Relaxed point defects in RuMo15W16 (Immm)

Each is one defect in a periodic cell, named by the atoms that it adds and removes. Nearby atoms may have rearranged, and its site needn't be the most stable one. Unless it was free, the lattice is the bulk crystal's, which may come from another functional.

One Mo vacancy (Mo29Ru2W32), relaxed in r2SCAN:
63
Lattice="0 0 8.9204 0 8.9379 0 -12.6178 0 0" pbc="T T T"
Mo -9.508 0.017 0
Mo -3.141 0 0
Mo -7.916 2.24 0
Mo -4.734 2.237 0
Mo -1.555 2.242 0
Mo -9.479 4.441 0
Mo -12.615 4.457 0
Mo -6.31 4.462 0
Mo -3.159 4.464 0
Mo -11.025 6.702 0
Mo -7.903 6.701 0
Mo -4.728 6.707 0
Mo -1.553 6.709 0
Mo -6.312 8.937 0
Ru -0.001 8.925 0
W -11.04 0.02 2.203
W -7.894 0.004 2.227
W -4.728 0.005 2.232
W -1.571 0.013 2.23
W -12.598 2.221 2.194
W -9.479 2.226 2.229
W -6.311 2.244 2.246
W -3.153 2.235 2.228
W -11.036 4.452 2.201
W -7.895 4.468 2.222
W -4.725 4.47 2.222
W -1.569 4.466 2.225
W -9.466 6.703 2.233
W -6.315 6.687 2.248
W -3.148 6.704 2.23
W 0.001 6.711 2.221
Mo -12.613 0.001 4.46
Mo -6.315 0.002 4.46
Mo -3.146 0.001 4.46
Mo -11.042 2.231 4.46
Mo -7.911 2.229 4.46
Mo -4.722 2.228 4.46
Mo -1.554 2.236 4.46
Mo -12.614 4.469 4.46
Mo -9.444 4.47 4.46
Ru -6.328 4.453 4.46
Mo -3.174 4.467 4.46
Mo -11.039 6.706 4.46
Mo -7.892 6.719 4.46
Mo -4.723 6.716 4.46
Mo -1.576 6.711 4.46
Mo -9.477 8.931 4.46
W -11.04 0.02 6.718
W -7.894 0.004 6.693
W -4.728 0.005 6.688
W -1.571 0.013 6.69
W -12.598 2.221 6.726
W -9.479 2.226 6.692
W -6.311 2.244 6.674
W -3.153 2.235 6.692
W -11.036 4.452 6.719
W -7.895 4.468 6.699
W -4.725 4.47 6.698
W -1.569 4.466 6.696
W -9.466 6.703 6.687
W -6.315 6.687 6.673
W -3.148 6.704 6.691
W 0.001 6.711 6.699
